Relaxed structures from a DFT study of gaseous Al(vinyl)3; name: trivinylaluminium

They can include metastable forms and fragments. An ion may have rearranged or come apart. Learned potentials proposed many of the starting structures.

The neutral form of Al(vinyl)3 (1 Al, 6 C and 9 H atoms, singlet), relaxed in ωB97X-D3(BJ):
16
pbc="F F F"
Al 0 0 0
C -0.323 2.454 1.411
C 0.426 1.831 0.485
H -1.169 1.955 1.901
H -0.14 3.487 1.736
H 1.251 2.415 0.054
C -1.775 -2.172 0.496
C -1.493 -0.906 0.847
H -2.603 -2.747 0.933
H -1.183 -2.709 -0.257
H -2.144 -0.457 1.611
C 2.097 -0.281 -1.908
C 1.067 -0.925 -1.332
H 2.352 0.754 -1.645
H 2.742 -0.741 -2.669
H 0.893 -1.958 -1.664

The cation of Al(vinyl)3 (1 Al, 6 C and 9 H atoms, charge +1, doublet), relaxed in ωB97X-D3(BJ):
16
pbc="F F F"
Al -0.312 -0.082 0.613
C 0.717 2.58 0.03
C 0.733 1.562 0.913
H 1.069 3.583 0.312
H 0.324 2.485 -0.99
H 1.293 1.638 1.856
C -2.247 -2.071 0.455
C -2.01 -0.842 0.954
H -3.205 -2.586 0.603
H -1.501 -2.628 -0.126
H -2.803 -0.346 1.525
C 1.482 -0.488 -1.643
C 1.311 -0.701 -0.323
H 0.874 0.218 -2.222
H 2.231 -1.051 -2.218
H 2.046 -1.272 0.261

The anion of Al(vinyl)3 (1 Al, 6 C and 9 H atoms, charge -1, doublet), relaxed in ωB97X-D3(BJ):
16
pbc="F F F"
Al 0.55 -0.3 0.646
C -0.437 2.461 1.193
C 0.584 1.687 0.771
H -1.409 2.027 1.468
H -0.367 3.557 1.294
H 1.508 2.241 0.527
C -1.868 -2.018 0.331
C -1.245 -1.062 1.049
H -2.843 -2.451 0.611
H -1.424 -2.425 -0.589
H -1.794 -0.737 1.952
C 1.881 -0.211 -2.023
C 1.296 -0.972 -1.074
H 1.945 0.882 -1.921
H 2.328 -0.624 -2.942
H 1.295 -2.055 -1.292
